Relaxed surfaces of TiHf2N2 (R-3m)

Miller indices refer to the conventional cell with roughly a = 3.1 Å, c = 22.4 Å. A slab's termination, or an adsorbate's site, needn't be the most stable one. Unless it was free, the lattice is the bulk crystal's, which may come from another functional.

A (01-15) slab (12 Hf, 12 N and 6 Ti atoms), relaxed in r2SCAN:
30
Lattice="3.1492 0 0 1.5746 8.8164 0 0 0 27.2308" pbc="T T F"
Hf 1.575 6.157 7.541
N 3.149 4.667 7.628
N 3.149 1.698 7.916
Ti 1.575 3.197 7.986
Hf 1.575 0.237 8.051
Hf 3.149 4.913 9.889
N 1.575 3.296 9.978
N 1.575 0.309 10.236
Ti 3.149 1.792 10.177
Hf 1.575 7.524 10.338
Hf 1.575 3.445 12.174
N 3.149 1.872 12.307
Ti 1.575 0.376 12.435
N 1.575 7.713 12.592
Hf 3.149 6.156 12.717
Hf 3.149 2.014 14.514
N 1.575 0.457 14.639
Ti 1.575 7.794 14.796
N 3.149 6.298 14.924
Hf 1.575 4.725 15.057
Hf 1.575 0.646 16.893
N 1.575 7.861 16.995
Ti 3.149 6.378 17.054
Hf 3.149 3.257 17.342
N 1.575 4.874 17.253
Ti 1.575 4.973 19.245
Hf 1.575 7.933 19.18
N 3.149 6.472 19.314
N 3.149 3.503 19.602
Hf 1.575 2.013 19.689

A (01-18) slab (12 Hf, 12 N and 6 Ti atoms), relaxed in r2SCAN:
30
Lattice="3.1492 0 0 0 10.4863 0 0 0 25.6605" pbc="T T F"
Hf 0 3.704 7.639
N 1.575 5.159 7.758
Ti 0 6.624 8.137
N 1.575 8.134 8.085
Hf 0 9.622 8.305
Hf 1.575 1.724 9.45
N 0 3.313 9.718
Ti 1.575 4.764 9.965
N 0 6.299 10.096
Hf 1.575 7.898 10.354
Hf 0 10.351 11.378
N 1.575 1.429 11.667
Ti 0 2.899 11.826
N 1.575 4.386 12.074
Hf 0 5.953 12.279
Hf 1.575 8.482 13.382
N 0 10.049 13.586
Ti 1.575 1.05 13.835
N 0 2.52 13.994
Hf 1.575 4.084 14.283
Hf 0 6.537 15.307
N 1.575 8.136 15.565
Ti 0 9.671 15.696
N 1.575 0.636 15.943
Hf 0 2.224 16.21
Hf 1.575 4.813 17.356
Ti 1.575 7.812 17.523
N 0 6.301 17.575
N 0 9.276 17.902
Hf 1.575 0.245 18.021

A (0 1 -1 11) slab (14 Hf, 14 N and 7 Ti atoms), relaxed in r2SCAN:
35
Lattice="3.1492 0 0 1.5746 12.5327 0 0 0 26.6482" pbc="T T F"
Hf 3.149 3.128 7.679
N 1.575 4.544 8.008
Ti 3.149 5.909 8.614
N 1.575 7.417 8.805
Hf 1.575 0.811 9.117
Hf 3.149 8.847 9.246
N 3.149 2.35 9.653
Ti 1.575 3.759 10.114
N 3.149 5.268 10.495
Hf 1.575 11.225 10.781
Hf 1.575 6.822 10.996
N 1.575 0.182 11.257
Ti 3.149 1.601 11.649
N 1.575 3.048 12.128
Hf 3.149 9.072 12.387
Hf 3.149 4.566 12.571
N 1.575 10.583 12.906
Ti 3.149 12.009 13.324
N 3.149 0.902 13.742
Hf 1.575 6.918 14.077
Hf 1.575 2.413 14.261
N 3.149 8.436 14.52
Ti 1.575 9.884 14.999
N 3.149 11.303 15.391
Hf 3.149 4.663 15.653
Hf 3.149 0.259 15.867
N 1.575 6.216 16.153
Ti 3.149 7.726 16.534
N 1.575 9.134 16.995
Hf 1.575 2.637 17.402
Hf 3.149 10.674 17.531
N 3.149 4.068 17.843
Ti 1.575 5.576 18.034
N 3.149 6.94 18.64
Hf 1.575 8.357 18.969

A (01-12) slab (12 Hf, 12 N and 6 Ti atoms), relaxed in r2SCAN:
30
Lattice="3.1492 0 0 0 7.7701 0 0 0 30.6271" pbc="T T F"
Hf 0 1.298 7.581
N 1.575 0.009 8.074
Ti 0 6.543 8.927
N 1.575 5.164 9.334
Hf 0 3.732 9.759
Hf 1.575 1.01 10.165
N 0 7.263 10.795
Ti 1.575 5.876 11.405
N 0 4.491 11.891
Hf 1.575 3.033 12.486
Hf 0 0.311 12.815
N 1.575 6.609 13.414
Ti 0 5.222 13.997
N 1.575 3.841 14.581
Hf 0 2.383 15.156
Hf 1.575 7.413 15.471
N 0 5.956 16.046
Ti 1.575 4.575 16.63
N 0 3.187 17.213
Hf 1.575 1.716 17.812
Hf 0 6.763 18.141
N 1.575 5.306 18.736
Ti 0 3.92 19.222
N 1.575 2.533 19.833
Hf 0 1.016 20.462
Hf 1.575 6.064 20.868
N 0 4.632 21.293
Ti 1.575 3.254 21.7
N 0 2.018 22.553
Hf 1.575 0.729 23.046

A (0 1 -1 14) slab (16 Hf, 16 N and 8 Ti atoms), relaxed in r2SCAN:
40
Lattice="3.1492 0 0 0 14.8005 0 0 0 27.1738" pbc="T T F"
Hf 0 2.698 7.693
N 1.575 4.061 8.184
Hf 1.575 0.237 8.903
Ti 0 5.35 8.94
N 1.575 6.823 9.304
N 0 1.684 9.559
Hf 0 8.187 9.914
Ti 1.575 3.031 10.185
Hf 0 12.658 10.229
N 0 4.485 10.728
N 1.575 14.099 10.91
Ti 0 0.671 11.448
Hf 1.575 5.958 11.409
Hf 1.575 10.366 11.735
N 1.575 2.071 12.094
N 0 11.788 12.29
Hf 0 3.538 12.708
Ti 1.575 13.165 12.819
Hf 0 8.027 13.055
N 0 14.543 13.436
N 1.575 9.48 13.738
Hf 1.575 1.195 14.119
Ti 0 10.857 14.355
Hf 1.575 5.684 14.466
N 1.575 12.235 14.883
N 0 7.151 15.08
Hf 0 13.657 15.439
Ti 1.575 8.551 15.725
Hf 0 3.264 15.765
N 0 9.924 16.263
N 1.575 4.737 16.446
Hf 1.575 11.364 16.945
Ti 0 6.191 16.989
Hf 1.575 1.035 17.259
N 1.575 7.538 17.615
N 0 2.399 17.87
Ti 1.575 3.872 18.234
Hf 0 8.986 18.271
N 0 5.162 18.989
Hf 1.575 6.524 19.481

A (0 1 -1 17) slab (18 Hf, 18 N and 9 Ti atoms), relaxed in r2SCAN:
45
Lattice="3.1492 0 0 1.5746 17.2022 0 0 0 27.462" pbc="T T F"
Hf 3.149 2.31 7.708
N 1.575 3.634 8.31
Hf 3.149 16.979 8.721
Ti 3.149 4.853 9.16
N 3.149 1.156 9.496
N 1.575 6.298 9.647
Hf 1.575 14.504 9.898
Ti 1.575 2.449 10.217
Hf 3.149 7.612 10.36
N 3.149 15.873 10.647
N 3.149 3.854 10.874
Hf 3.149 12.032 11.051
Ti 1.575 17.196 11.311
Hf 1.575 5.273 11.674
N 1.575 13.42 11.837
N 1.575 1.337 12.049
Hf 1.575 9.647 12.344
Ti 3.149 14.738 12.467
Hf 3.149 2.745 12.771
N 3.149 11.017 13.044
N 1.575 16.091 13.202
Hf 3.149 7.203 13.468
Ti 1.575 12.352 13.731
Hf 1.575 0.299 13.994
N 1.575 8.613 14.26
N 3.149 13.687 14.418
Hf 1.575 4.757 14.691
Ti 3.149 9.966 14.995
Hf 1.575 15.057 15.118
N 3.149 6.165 15.413
N 1.575 11.284 15.625
Hf 3.149 2.229 15.788
Ti 1.575 7.509 16.151
Hf 3.149 12.673 16.411
N 1.575 3.648 16.588
N 3.149 8.831 16.815
Hf 3.149 17.092 17.102
Ti 3.149 5.054 17.245
Hf 1.575 10.201 17.564
N 3.149 1.204 17.815
N 1.575 6.346 17.966
Ti 1.575 2.649 18.302
Hf 3.149 7.726 18.741
N 3.149 3.869 19.152
Hf 1.575 5.193 19.754

A (0001) slab (4 Hf, 4 N and 2 Ti atoms), relaxed in r2SCAN:
10
Lattice="3.1492 0 0 -1.5746 2.7273 0 0 0 27.538" pbc="T T F"
Hf 0 0 7.533
N 1.575 0.909 8.807
Ti 0 1.818 9.967
N 0 0 11.196
Hf 1.575 0.909 12.493
Hf 0 1.818 15.045
N 0 0 16.342
Ti 1.575 0.909 17.571
N 0 1.818 18.731
Hf 0 0 20.005

A (0 1 -1 23) slab (24 Hf, 24 N and 12 Ti atoms), relaxed in r2SCAN:
60
Lattice="3.1492 0 0 1.5746 22.232 0 0 0 28.6454" pbc="T T F"
Hf 3.149 1.818 7.72
Hf 3.149 21.418 8.441
N 1.575 3.064 8.469
Hf 1.575 18.85 9.335
N 3.149 0.481 9.366
Ti 3.149 4.186 9.455
N 1.575 5.561 10.086
Ti 1.575 1.677 10.239
N 3.149 20.116 10.247
Hf 3.149 16.263 10.302
Hf 3.149 6.789 10.945
N 3.149 2.997 11.045
Ti 1.575 21.366 11.029
N 1.575 17.54 11.156
Hf 1.575 13.662 11.269
N 1.575 0.39 11.928
Ti 3.149 18.788 11.934
Hf 1.575 4.326 11.998
Hf 3.149 11.062 12.133
N 3.149 14.963 12.078
Hf 3.149 1.717 12.822
N 1.575 20.051 12.799
Ti 1.575 16.221 12.893
N 1.575 12.394 13.038
Hf 1.575 8.545 13.138
N 3.149 17.488 13.715
Hf 3.149 21.339 13.695
Ti 3.149 13.647 13.862
Hf 3.149 6.018 14.002
N 3.149 9.881 13.954
Hf 1.575 18.785 14.644
N 1.575 14.922 14.692
Ti 1.575 11.156 14.783
N 1.575 7.314 14.931
Hf 1.575 3.464 14.951
Hf 3.149 16.258 15.507
N 3.149 12.408 15.608
Hf 3.149 0.854 15.824
N 3.149 4.752 15.846
Ti 3.149 8.582 15.752
Hf 1.575 13.741 16.513
N 1.575 9.84 16.568
Hf 3.149 20.477 16.647
N 1.575 2.181 16.717
Ti 1.575 6.015 16.711
Hf 3.149 11.141 17.376
N 3.149 7.262 17.49
Ti 3.149 3.437 17.617
N 1.575 21.805 17.601
Hf 1.575 18.014 17.701
Hf 1.575 8.54 18.343
Ti 1.575 0.894 18.407
N 1.575 4.687 18.398
N 3.149 19.242 18.559
Ti 1.575 20.617 19.191
N 3.149 2.09 19.279
Hf 3.149 5.952 19.31
Hf 1.575 3.384 20.205
N 3.149 21.739 20.176
Hf 3.149 0.753 20.925

A (0 1 -1 20) slab (20 Hf, 20 N and 10 Ti atoms), relaxed in r2SCAN:
50
Lattice="3.1492 0 0 0 19.6888 0 0 0 27.6248" pbc="T T F"
Hf 0 2.03 7.705
N 1.575 3.312 8.388
Hf 1.575 19.136 8.551
Ti 0 4.479 9.314
N 0 0.771 9.424
Hf 0 16.617 9.609
N 1.575 5.886 9.884
Ti 1.575 2.014 10.218
N 1.575 17.915 10.434
Hf 0 7.153 10.682
Hf 1.575 14.062 10.708
N 0 3.374 10.964
Ti 0 19.199 11.157
N 0 15.395 11.46
Hf 0 11.501 11.684
Hf 1.575 4.737 11.846
N 1.575 0.798 11.981
Ti 1.575 16.684 12.213
N 1.575 12.873 12.526
Hf 0 2.154 12.789
Hf 1.575 9.026 12.788
N 0 17.983 12.986
Ti 0 14.162 13.301
N 0 10.394 13.552
Hf 0 6.539 13.764
Hf 1.575 19.327 13.861
N 1.575 15.472 14.073
Ti 1.575 11.704 14.324
N 1.575 7.883 14.639
Hf 1.575 4.023 14.835
Hf 0 16.84 14.837
N 0 12.993 15.098
Ti 0 9.182 15.411
N 0 5.379 15.644
Hf 0 1.44 15.779
Hf 1.575 14.365 15.94
N 1.575 10.471 16.165
Ti 1.575 6.667 16.467
N 1.575 2.803 16.661
Hf 0 11.804 16.917
Hf 1.575 18.712 16.943
N 0 7.951 17.191
Ti 0 4.163 17.406
N 0 0.291 17.741
Hf 1.575 9.249 18.015
N 1.575 5.406 18.201
Ti 1.575 1.698 18.311
Hf 0 6.73 19.074
N 0 2.865 19.237
Hf 1.575 4.147 19.919
